Relaxed surfaces of MnZnO2 (Pmn21)

Miller indices refer to the conventional cell with roughly a = 3.3 Å, b = 5.8 Å, c = 5.3 Å. A slab's termination, or an adsorbate's site, needn't be the most stable one. Unless it was free, the lattice is the bulk crystal's, which may come from another functional.

A (110) slab (16 Mn, 32 O and 16 Zn atoms), relaxed in r2SCAN with the first 32 atoms held:
64
Lattice="8.4417 0 0 1.8823 8.3068 0 0 0 23.7461" pbc="T T F"
Zn 4.532 0.243 9.987
O 8.323 0.663 10.026
Mn 7.084 2.294 9.998
O 2.486 2.845 9.969
Zn 1.252 4.396 9.987
O 5.044 4.816 10.026
Mn 3.805 6.447 9.998
O 7.648 6.999 9.969
Mn 1.573 1.275 10.922
O 5.343 1.768 10.946
Zn 4.129 3.335 10.948
O 8.039 3.849 10.904
Mn 6.735 5.428 10.922
O 2.063 5.921 10.946
Zn 9.291 7.488 10.948
O 4.759 8.002 10.904
Zn 5.741 1.275 12.816
Mn 8.294 3.326 12.827
O 3.696 3.878 12.798
Zn 2.462 5.428 12.816
Mn 5.014 7.479 12.827
O 8.858 8.031 12.798
O 1.091 1.696 12.855
O 6.253 5.849 12.855
O 4.086 0.728 13.733
O 9.248 4.881 13.733
Zn 0.177 0.214 13.777
Mn 2.783 2.307 13.751
O 6.552 2.8 13.775
Zn 5.339 4.368 13.777
Mn 7.945 6.461 13.751
O 3.273 6.954 13.775
O 3.767 3.728 7.161
O 8.929 7.881 7.161
O 1.209 1.797 7.253
O 6.371 5.951 7.253
Mn 6.015 1.138 7.379
Mn 2.735 5.291 7.379
Zn 8.554 3.257 7.535
Zn 5.274 7.41 7.535
Mn 0.238 0.245 7.981
Zn 2.882 2.279 8.049
O 6.75 2.857 8.045
Mn 5.4 4.399 7.981
Zn 8.044 6.432 8.049
O 3.471 7.011 8.045
O 4.155 0.759 8.093
O 9.317 4.912 8.093
O 8.173 0.776 15.647
O 4.893 4.929 15.647
Mn 4.362 0.253 15.725
Zn 6.928 2.331 15.726
O 2.317 2.772 15.729
Mn 1.083 4.406 15.725
Zn 3.649 6.485 15.726
O 7.479 6.926 15.729
Zn 1.514 1.118 16.243
Zn 6.676 5.271 16.243
Mn 4.075 3.283 16.459
O 7.803 3.839 16.528
Mn 9.237 7.436 16.459
O 4.523 7.992 16.527
O 5.287 1.806 16.562
O 2.007 5.959 16.562

A (100) slab (16 Mn, 32 O and 16 Zn atoms), relaxed in r2SCAN with the first 32 atoms held:
64
Lattice="5.7762 0 0 0 10.5843 0 0 0 25.6483" pbc="T T F"
O 5.228 2.022 10.393
Zn 3.35 2.618 10.396
O 3.335 4.6 10.385
Mn 5.275 5.267 10.388
O 5.228 7.314 10.393
Zn 3.35 7.91 10.396
O 3.335 9.892 10.385
Mn 5.275 10.559 10.388
O 2.441 1.924 12.007
Mn 0.501 2.59 12.01
O 0.548 4.638 12.016
Zn 2.426 5.234 12.019
O 2.441 7.216 12.007
Mn 0.501 7.883 12.01
O 0.548 9.93 12.016
Zn 2.426 10.526 12.019
O 5.228 1.961 13.638
Zn 3.35 2.557 13.641
O 3.335 4.539 13.63
Mn 5.275 5.206 13.632
O 5.228 7.254 13.638
Zn 3.35 7.85 13.641
O 3.335 9.832 13.63
Mn 5.275 10.498 13.632
O 2.441 1.863 15.252
Mn 0.501 2.53 15.255
O 0.548 4.577 15.261
Zn 2.426 5.173 15.263
O 2.441 7.155 15.252
Mn 0.501 7.822 15.255
O 0.548 9.869 15.261
Zn 2.426 10.465 15.263
O 5.276 2.052 7.123
O 5.276 7.344 7.123
O 3.368 4.629 7.194
O 3.368 9.922 7.194
Mn 5.14 0.141 7.252
Mn 5.14 5.433 7.252
Zn 3.584 2.796 7.434
Zn 3.584 8.088 7.434
Mn 0.516 2.646 8.727
O 0.53 4.695 8.736
Zn 2.406 5.278 8.742
Mn 0.516 7.938 8.727
O 0.53 9.988 8.736
Zn 2.406 10.57 8.742
O 2.444 1.966 8.756
O 2.444 7.258 8.756
O 5.239 1.89 16.91
Zn 3.365 2.485 16.921
O 3.336 4.464 16.876
Mn 5.265 5.132 16.917
O 5.239 7.182 16.91
Zn 3.365 7.777 16.921
O 3.336 9.756 16.876
Mn 5.265 10.425 16.918
Zn 2.189 5.241 18.231
Zn 2.188 10.533 18.231
Mn 0.621 2.521 18.405
Mn 0.621 7.813 18.405
O 2.428 1.786 18.459
O 0.517 4.459 18.52
O 2.428 7.078 18.459
O 0.517 9.751 18.519

A (120) slab (20 Mn, 40 O and 20 Zn atoms), relaxed in r2SCAN with the first 32 atoms held:
80
Lattice="8.6888 0 0 0.1477 10.5833 0 0 0 24.3602" pbc="T T F"
Mn 7.849 2.663 10.419
Mn 7.923 7.955 10.419
O 7.905 4.71 10.458
O 7.979 10.001 10.458
Mn 5.934 0.013 10.748
O 5.927 2.061 10.717
Mn 6.008 5.305 10.748
O 6.001 7.352 10.717
Zn 2.26 2.647 11.474
O 2.286 4.629 11.455
Zn 2.334 7.939 11.474
O 2.36 9.921 11.455
O 0.443 1.978 11.866
Zn 0.47 5.288 11.862
O 0.517 7.27 11.866
Zn 0.544 10.58 11.862
Mn 5.425 2.636 12.576
O 5.48 4.683 12.615
Mn 5.499 7.928 12.576
O 5.554 9.975 12.615
O 3.502 2.034 12.874
Mn 3.583 5.278 12.906
O 3.576 7.326 12.874
Mn 3.657 10.57 12.906
Zn 8.525 2.621 13.631
O 8.551 4.602 13.612
Zn 8.599 7.912 13.631
O 8.625 9.894 13.612
O 6.707 1.951 14.023
Zn 6.735 5.262 14.019
O 6.781 7.243 14.023
Zn 6.809 10.553 14.019
O 7.112 4.604 7.219
O 7.186 9.896 7.219
Zn 6.883 2.782 7.497
Zn 6.957 8.073 7.497
O 5.2 1.979 7.596
O 5.274 7.271 7.596
Zn 5.462 0.147 7.78
Zn 5.536 5.438 7.78
O 1.697 4.712 8.283
O 1.771 10.003 8.283
Mn 1.482 2.828 8.423
Mn 1.556 8.119 8.423
O 8.355 2.013 8.52
Mn 8.521 5.249 8.49
O 8.429 7.305 8.52
Mn 8.595 10.541 8.49
Zn 4.617 2.663 9.323
O 4.686 4.634 9.33
Zn 4.691 7.955 9.323
O 4.76 9.926 9.33
Zn 2.792 0.027 9.675
O 2.809 2.004 9.696
Zn 2.866 5.319 9.675
O 2.883 7.296 9.696
Mn 2.983 2.599 14.76
O 3.019 4.643 14.764
Mn 3.057 7.89 14.76
O 3.093 9.935 14.764
O 1.053 2.014 15.068
Mn 1.142 5.269 15.105
O 1.127 7.305 15.068
Mn 1.216 10.561 15.105
O 6.109 4.523 15.797
O 6.183 9.815 15.797
Zn 4.328 0.091 15.851
Zn 6.064 2.518 15.88
Zn 4.402 5.383 15.851
Zn 6.138 7.81 15.88
O 4.257 1.924 16.117
O 4.331 7.216 16.117
Mn 0.308 2.703 16.809
Mn 0.381 7.994 16.809
O 0.729 4.571 16.935
O 0.802 9.863 16.935
Mn 7.613 5.139 16.98
Mn 7.687 10.43 16.98
O 7.344 1.773 17.127
O 7.417 7.065 17.127

A (130) slab (28 Mn, 56 O and 28 Zn atoms), relaxed in r2SCAN with the first 48 atoms held:
112
Lattice="10.5843 0 0 5.1103 11.3192 0 0 0 24.3301" pbc="T T F"
O 3.247 2.646 10.534
Zn 5.229 2.628 10.527
O 8.54 2.646 10.534
Zn 10.521 2.628 10.527
Zn 2.553 4.495 10.494
O 5.863 4.497 10.475
Zn 7.845 4.495 10.494
O 11.155 4.497 10.475
O 8.38 8.246 10.452
O 13.673 8.246 10.452
Mn 5.136 8.275 10.489
Mn 10.428 8.275 10.489
Mn 7.751 10.182 10.523
Mn 13.044 10.182 10.523
O 5.704 10.201 10.567
O 10.996 10.201 10.567
O 5.924 1.707 12.131
O 11.216 1.707 12.131
O 3.149 5.456 12.107
Mn 5.196 5.485 12.145
O 8.441 5.456 12.107
Mn 10.489 5.485 12.145
Zn 2.613 1.705 12.15
Zn 7.906 1.705 12.15
O 5.765 7.411 12.223
Mn 7.812 7.392 12.179
O 11.057 7.411 12.223
Mn 13.104 7.392 12.179
Zn 5.108 11.157 12.183
O 8.418 11.175 12.19
Zn 10.4 11.157 12.183
O 13.71 11.175 12.19
O 3.21 2.665 13.763
Mn 5.257 2.694 13.801
O 8.502 2.665 13.763
Mn 10.549 2.694 13.801
Mn 2.581 4.601 13.835
Mn 7.873 4.601 13.835
Zn 5.169 8.366 13.839
O 8.479 8.384 13.846
Zn 10.461 8.366 13.839
O 13.771 8.384 13.846
O 5.802 10.235 13.787
Zn 7.784 10.234 13.806
O 11.095 10.235 13.787
Zn 13.077 10.234 13.806
O 5.825 4.62 13.878
O 11.118 4.62 13.878
O 3.253 2.601 7.188
O 8.545 2.601 7.188
O 5.787 4.572 7.221
O 11.079 4.572 7.221
O 8.46 8.169 7.242
O 13.752 8.169 7.242
O 5.805 10.079 7.222
O 11.097 10.079 7.222
Mn 5.173 2.755 7.32
Mn 10.465 2.755 7.32
Mn 2.382 4.314 7.329
Mn 7.674 4.314 7.329
Zn 4.999 8.404 7.471
Zn 10.292 8.404 7.471
Zn 7.633 9.832 7.469
Zn 12.925 9.832 7.469
Mn 2.621 1.675 8.803
Mn 7.913 1.675 8.803
Zn 5.158 5.43 8.846
Zn 10.451 5.43 8.846
Zn 7.798 7.238 8.819
Zn 13.09 7.238 8.819
O 5.822 7.282 8.828
O 11.114 7.282 8.828
Mn 5.113 11.106 8.801
O 8.359 11.053 8.792
Mn 10.405 11.106 8.801
O 13.651 11.053 8.792
O 5.861 1.703 8.89
O 11.153 1.703 8.89
O 3.183 5.403 8.86
O 8.475 5.403 8.86
O 5.902 7.461 15.441
O 11.194 7.461 15.441
O 8.392 11.16 15.449
O 13.684 11.16 15.449
Mn 2.637 1.763 15.503
O 5.883 1.821 15.548
Mn 7.929 1.763 15.503
O 11.175 1.821 15.548
O 3.267 5.594 15.5
Zn 5.244 5.622 15.517
O 8.559 5.594 15.5
Zn 10.536 5.622 15.517
Zn 7.891 7.448 15.513
Zn 13.183 7.448 15.513
Mn 5.142 11.209 15.508
Mn 10.435 11.209 15.508
Zn 5.126 3.025 16.867
Zn 10.418 3.025 16.867
Zn 2.472 4.449 16.856
Zn 7.764 4.449 16.856
Mn 5.224 8.577 16.985
Mn 10.517 8.577 16.985
Mn 7.727 10.116 17.027
Mn 13.019 10.116 17.027
O 3.296 2.785 17.104
O 8.588 2.785 17.104
O 5.934 4.701 17.086
O 11.226 4.701 17.086
O 8.581 8.375 17.061
O 13.874 8.375 17.061
O 5.83 10.372 17.189
O 11.122 10.372 17.189
